Relaxed structures from a DFT study of gaseous MeOCH2CH2OMe; name: 1,2-dimethoxyethane

They can include metastable forms and fragments. An ion may have rearranged or come apart. Learned potentials proposed many of the starting structures.

The neutral form of the molecule with SMILES COCCOC (4 C, 10 H and 2 O atoms, singlet), relaxed in ωB97X-D3(BJ):
16
pbc="F F F"
C 2.956 0.321 -0.197
O 1.639 0.248 -0.696
C 0.686 0.029 0.323
C -0.686 -0.029 -0.323
O -1.639 -0.248 0.696
C -2.956 -0.321 0.197
H 3.628 0.491 -1.051
H 3.071 1.154 0.522
H 3.25 -0.619 0.31
H 0.713 0.845 1.072
H 0.888 -0.92 0.857
H -0.713 -0.845 -1.072
H -0.888 0.92 -0.857
H -3.071 -1.154 -0.522
H -3.628 -0.491 1.051
H -3.25 0.619 -0.31

The cation of the molecule with SMILES COCCOC (4 C, 10 H and 2 O atoms, charge +1, doublet), relaxed in ωB97X-D3(BJ):
16
pbc="F F F"
C 2.012 -0.687 0.163
O 1.047 -1.436 -0.586
C -0.235 -1.342 -0.223
C -0.929 0.027 -0.968
O -0.383 1.149 -0.475
C -0.987 1.725 0.702
H 1.857 0.386 -0.057
H 1.888 -0.878 1.24
H 3 -1.008 -0.187
H -0.407 -1.18 0.855
H -0.823 -2.16 -0.665
H -1.998 -0.116 -0.733
H -0.671 -0.1 -2.028
H -2.054 1.913 0.515
H -0.862 1.042 1.559
H -0.456 2.665 0.891

The neutral form of the molecule with SMILES [CH2]COC (3 C, 7 H and 1 O atoms, doublet), relaxed in ωB97X-D3(BJ):
11
pbc="F F F"
C -1.747 0.806 -0.343
C -0.499 0.33 0.294
O 0.294 -0.347 -0.655
C 1.504 -0.811 -0.104
H -2.508 1.293 0.253
H -1.877 0.707 -1.412
H 0.069 1.178 0.722
H -0.726 -0.339 1.146
H 1.324 -1.52 0.716
H 2.113 0.019 0.281
H 2.053 -1.317 -0.899

The cation of the molecule with SMILES [CH2]COC (3 C, 7 H and 1 O atoms, charge +1, singlet), relaxed in ωB97X-D3(BJ):
11
pbc="F F F"
C -1.538 0.902 -0.447
C -0.213 0.48 -0.005
O 0.128 -0.719 -0.066
C 1.462 -1.17 0.374
H -1.408 1.67 -1.221
H -2.139 0.071 -0.809
H 0.508 1.206 0.389
H -2.027 1.412 0.393
H 1.277 -1.899 1.159
H 2.036 -0.315 0.731
H 1.915 -1.636 -0.498

The anion of the molecule with SMILES [CH2]COC (3 C, 7 H and 1 O atoms, charge -1, singlet), relaxed in ωB97X-D3(BJ):
11
pbc="F F F"
C -0.817 0.621 2.114
C -0.959 0.001 0.947
O 0.338 0.759 -1.643
C 1.061 -0.36 -1.839
H -1.297 0.273 3.028
H -0.198 1.511 2.2
H -0.484 0.351 0.006
H -1.585 -0.891 0.896
H 0.917 -1.156 -1.048
H 2.178 -0.208 -1.858
H 0.847 -0.902 -2.803

The neutral form of the molecule with SMILES CO[CH]COC (4 C, 9 H and 2 O atoms, doublet), relaxed in ωB97X-D3(BJ):
15
pbc="F F F"
C -2.289 0.256 -0.767
O -1.017 -0.341 -0.565
C -0.593 -0.365 0.729
C 0.767 -0.916 0.968
O 1.824 0.049 0.936
C 2.051 0.587 -0.35
H -2.496 0.22 -1.845
H -3.072 -0.298 -0.223
H -2.287 1.308 -0.43
H -1.05 0.356 1.418
H 0.816 -1.351 1.978
H 0.966 -1.717 0.23
H 2.929 1.246 -0.276
H 2.26 -0.21 -1.09
H 1.19 1.176 -0.713

The cation of the molecule with SMILES CO[CH]COC (4 C, 9 H and 2 O atoms, charge +1, singlet), relaxed in ωB97X-D3(BJ):
15
pbc="F F F"
C 2.465 -0.105 -1.493
O 1.122 -0.097 -0.891
C 0.935 0.17 0.313
C -0.423 0.168 0.881
O -1.366 -0.151 -0.065
C -2.704 -0.169 0.447
H 2.428 0.63 -2.306
H 2.604 -1.119 -1.889
H 3.215 0.152 -0.733
H 1.797 0.412 0.96
H -0.377 -0.533 1.75
H -0.549 1.176 1.346
H -2.988 0.825 0.833
H -3.353 -0.434 -0.396
H -2.807 -0.925 1.244

The anion of the molecule with SMILES CO[CH]COC (4 C, 9 H and 2 O atoms, charge -1, singlet), relaxed in ωB97X-D3(BJ):
15
pbc="F F F"
C -1.892 -0.324 0.512
O -2.257 -0.244 -0.872
C -1.225 -0.365 -1.754
C 0.084 -0.423 -1.475
O 0.952 0.219 1.401
C 2.199 0.734 1.309
H -1.55 -1.346 0.751
H -2.807 -0.093 1.08
H -1.063 0.355 0.783
H -1.618 -0.41 -2.778
H 0.493 -0.326 -0.445
H 0.768 -0.522 -2.325
H 3.003 0.141 1.845
H 2.317 1.782 1.723
H 2.597 0.821 0.247

The neutral form of the molecule with SMILES COCC[O] (3 C, 7 H and 2 O atoms, doublet), relaxed in ωB97X-D3(BJ):
12
pbc="F F F"
C 1.891 -0.013 -0.223
O 0.587 -0.535 -0.345
C -0.388 0.317 0.21
C -1.743 -0.35 0.017
O -2.798 0.36 0.507
H 2.165 0.131 0.831
H 2.575 -0.731 -0.676
H 1.983 0.95 -0.744
H -0.383 1.298 -0.286
H -0.204 0.48 1.282
H -1.93 -0.553 -1.053
H -1.755 -1.354 0.48

The cation of the molecule with SMILES COCC[O] (3 C, 7 H and 2 O atoms, charge +1, singlet), relaxed in ωB97X-D3(BJ):
12
pbc="F F F"
C 1.422 -0.377 -0.114
O 0.053 -0.213 0.405
C -0.291 1.127 0.912
C -1.915 -1.254 -1.379
O -2.697 -1.698 -2.042
H 2.088 -0.187 0.724
H 1.498 -1.41 -0.444
H 1.581 0.328 -0.929
H -0.151 1.857 0.115
H 0.371 1.312 1.753
H -0.632 -0.557 -0.238
H -1.327 1.07 1.238

The anion of the molecule with SMILES COCC[O] (3 C, 7 H and 2 O atoms, charge -1, singlet), relaxed in ωB97X-D3(BJ):
12
pbc="F F F"
C 1.62 -0.067 0.385
O 0.74 -0.912 -0.331
C -0.42 -0.22 -0.799
C -1.43 0.184 0.295
O -1.021 1.14 1.142
H 2.103 0.655 -0.297
H 2.396 -0.706 0.822
H 1.074 0.491 1.152
H -0.101 0.689 -1.339
H -0.895 -0.911 -1.512
H -2.355 0.45 -0.309
H -1.711 -0.792 0.789

The neutral form of the molecule with SMILES [CH2]OCCOC (4 C, 9 H and 2 O atoms, doublet), relaxed in ωB97X-D3(BJ):
15
pbc="F F F"
C 2.111 0.817 0.933
O 1.991 0.398 -0.358
C 1.197 -0.762 -0.57
C -0.275 -0.446 -0.749
O -0.85 -0.107 0.495
C -2.2 0.284 0.379
H 2.646 1.765 1.027
H 1.336 0.523 1.646
H 1.333 -1.476 0.26
H 1.575 -1.225 -1.495
H -0.783 -1.334 -1.178
H -0.387 0.388 -1.47
H -2.308 1.179 -0.264
H -2.822 -0.528 -0.044
H -2.564 0.524 1.388

The cation of the molecule with SMILES [CH2]OCCOC (4 C, 9 H and 2 O atoms, charge +1, singlet), relaxed in ωB97X-D3(BJ):
15
pbc="F F F"
C 1.14 0.641 -0.441
O 0.867 0.092 -1.645
C 0.028 -1.038 -1.39
C -1.009 -0.467 -0.424
O -0.232 0.613 0.242
C -0.249 0.675 1.706
H 1.437 1.694 -0.522
H 1.792 0.038 0.218
H 0.61 -1.859 -0.937
H -0.407 -1.369 -2.341
H -1.355 -1.169 0.346
H -1.85 0.033 -0.92
H -1.294 0.822 2.004
H 0.169 -0.254 2.118
H 0.352 1.549 1.985

The anion of the molecule with SMILES [CH2]OCCOC (4 C, 9 H and 2 O atoms, charge -1, singlet), relaxed in ωB97X-D3(BJ):
15
pbc="F F F"
C 2.012 0.609 -0.3
O 1.286 -0.24 0.687
C 0.567 -1.266 0.075
C -0.67 -0.812 -0.696
O -1.732 -0.31 0.119
C -1.502 1.008 0.578
H 1.446 1.577 -0.335
H 2.96 0.859 0.231
H 0.242 -1.972 0.868
H 1.212 -1.81 -0.65
H -1.098 -1.677 -1.235
H -0.358 -0.052 -1.436
H -0.587 1.073 1.189
H -1.396 1.711 -0.272
H -2.383 1.302 1.175
